Relaxed structures from a DFT study of gaseous TiHF2; name: difluorohydridotitanium

They can include metastable forms and fragments. An ion may have rearranged or come apart. Learned potentials proposed many of the starting structures.

The neutral form of TiHF2 (2 F, 1 H and 1 Ti atoms, doublet), relaxed in ωB97X-D3(BJ):
4
pbc="F F F"
Ti -0.053 0.081 0.106
H 0.355 0.956 -1.324
F 1.318 -0.284 1.175
F -1.62 -0.754 0.044

The cation of TiHF2 (2 F, 1 H and 1 Ti atoms, charge +1, singlet), relaxed in ωB97X-D3(BJ):
4
pbc="F F F"
Ti -0.158 0.35 0.277
H 0.333 0.767 -1.219
F 1.219 -0.354 0.953
F -1.394 -0.763 -0.012

The anion of TiHF2 (2 F, 1 H and 1 Ti atoms, charge -1, triplet), relaxed in ωB97X-D3(BJ):
4
pbc="F F F"
Ti -0.015 -0.048 0.056
H 0.308 1.118 -1.32
F 1.461 -0.312 1.188
F -1.755 -0.758 0.077
